Relaxed point defects in PbSn2O6 (Pbcn)

Each is one defect in a periodic cell, named by the atoms that it adds and removes. Nearby atoms may have rearranged, and its site needn't be the most stable one. Unless it was free, the lattice is the bulk crystal's, which may come from another functional.

Sn in place of one O atom (O95Pb16Sn33, charge +5, atomic moments summing to 0.8 μB), loosely relaxed in r2SCAN:
144
Lattice="0 -11.6467 0 0 -5.8233 10.6173 -14.5011 0 0" pbc="T T T"
O -1.451 -3.339 0.175
O -1.315 -9.246 0.293
O -5.877 -6.377 0.291
O -5.897 -0.561 0.279
O -1.191 -0.63 0.337
O -6.079 -9.32 0.395
O -6.07 -3.529 0.378
O -10.903 -9.534 0.47
O -10.789 -6.482 0.515
O -11 -3.571 0.517
O -10.718 -0.69 0.476
O -0.919 -6.492 0.634
Pb -14.48 -10.687 1.101
Pb -0.019 -4.449 1.124
Sn -4.847 -10.679 1.202
Sn -2.433 -7.716 1.238
Sn -4.798 -4.852 1.221
Sn -2.573 -1.872 1.174
Sn -9.557 -10.793 1.343
Sn -11.797 -7.977 1.332
Pb -7.251 -7.655 1.317
Pb -7.242 -1.9 1.278
Sn -9.703 -4.852 1.41
Sn -12.01 -1.937 1.39
O -3.552 -9.308 2.057
O -3.576 -3.472 2.096
O -13.362 -12.241 2.224
O -3.701 -12.174 2.181
O -8.439 -9.353 2.215
O -3.669 -6.415 2.16
O -8.444 -3.517 2.252
O -8.498 -12.22 2.38
O -13.119 -9.304 2.411
O -8.622 -6.359 2.356
O -13.159 -3.422 2.416
O -5.914 -5.248 2.895
O -1.205 -4.94 2.884
O -1.422 -2.246 2.867
O -10.73 -11.118 3.044
O -5.86 -11.022 2.956
O -6.069 -2.298 3.031
O -1.12 -10.777 3.115
O -6.064 -8.091 3.05
O -1.321 -8.087 3.054
O -10.881 -5.223 3.122
O -10.935 -2.249 3.135
O -10.92 -8.097 3.152
Sn -4.872 -12.598 3.892
Sn -2.823 -9.71 3.857
Sn -4.829 -6.708 3.87
Sn -2.556 -3.739 3.866
Pb -0.007 -12.807 3.97
Pb -7.257 -9.75 3.962
Sn -14.47 -9.316 3.973
Pb -0.063 -6.34 3.984
Pb -7.23 -3.944 3.97
Sn -9.63 -12.631 4.06
Sn -11.631 -9.769 4.111
Sn -9.671 -6.714 4.069
Sn -11.945 -3.778 4.092
O -3.545 -13.841 4.805
O -13.332 -10.784 4.821
O -3.557 -8.051 4.776
O -3.713 -5.137 4.763
O -8.406 -13.948 4.915
O -3.762 -11.079 4.862
O -13.141 -8.061 4.873
O -8.433 -8.091 4.873
O -13.061 -13.889 5.031
O -8.666 -11.022 4.966
O -8.617 -5.214 4.995
O -13.294 -4.992 5.005
O -1.336 -9.333 5.497
O -1.313 -3.35 5.51
O -5.969 -12.169 5.584
O -5.904 -6.324 5.567
O -1.116 -12.211 5.728
O -6.069 -9.332 5.696
O -6.045 -3.493 5.695
O -10.808 -12.192 5.768
O -10.808 -6.427 5.777
O -1.206 -6.33 5.752
O -10.927 -3.489 5.848
O -10.924 -9.31 5.895
Sn -2.488 -7.714 6.514
Sn -4.787 -4.835 6.533
Sn -2.466 -13.562 6.557
Sn -4.873 -10.701 6.578
Pb -7.225 -7.665 6.607
Pb -7.222 -13.524 6.653
Sn -9.645 -10.696 6.742
Sn -12.048 -7.721 6.713
Sn -9.673 -4.852 6.709
Sn -11.972 -13.548 6.756
Pb -0.071 -4.617 6.757
Pb -0.037 -10.677 6.859
O -3.506 -9.386 7.338
O -3.48 -15.192 7.425
O -3.729 -6.431 7.431
O -3.725 -12.264 7.459
O -8.419 -9.332 7.544
O -13.381 -6.431 7.484
O -8.422 -15.158 7.557
O -13.302 -12.271 7.637
O -8.603 -6.393 7.62
O -13.125 -15.044 7.707
O -8.583 -12.21 7.663
O -13.164 -9.271 7.659
O -1.339 -8.267 8.126
O -1.287 -14.049 8.218
O -5.916 -5.253 8.205
O -5.912 -11.109 8.273
O -6.069 -8.127 8.344
O -6.033 -13.955 8.376
O -10.754 -5.226 8.423
O -10.962 -13.909 8.515
O -1.208 -11.083 8.545
O -10.763 -11.022 8.46
O -11.035 -8.079 8.478
O -1.172 -5.208 8.455
Sn -2.567 -9.667 9.137
Sn -2.487 -15.503 9.212
Sn -4.789 -12.604 9.217
Pb -0.009 -6.988 9.205
Sn -4.846 -6.741 9.161
Sn -11.981 -15.577 9.316
Pb -7.234 -15.599 9.275
Pb -7.259 -9.793 9.275
Sn -9.673 -6.822 9.314
Pb -14.475 -12.808 9.389
Sn -9.661 -12.599 9.365
Sn -12.004 -9.71 9.361
O -3.567 -8.048 10.024
O -13.235 -16.973 10.102
O -3.745 -16.809 10.097
O -3.437 -13.855 10.09
O -3.703 -11.012 10.114
O -8.436 -13.958 10.213
O -13.262 -11.083 10.241
O -8.447 -8.169 10.182
O -8.532 -16.989 10.26
O -8.606 -11.107 10.34
O -13.109 -14.127 10.434
O -13.232 -8.289 10.381
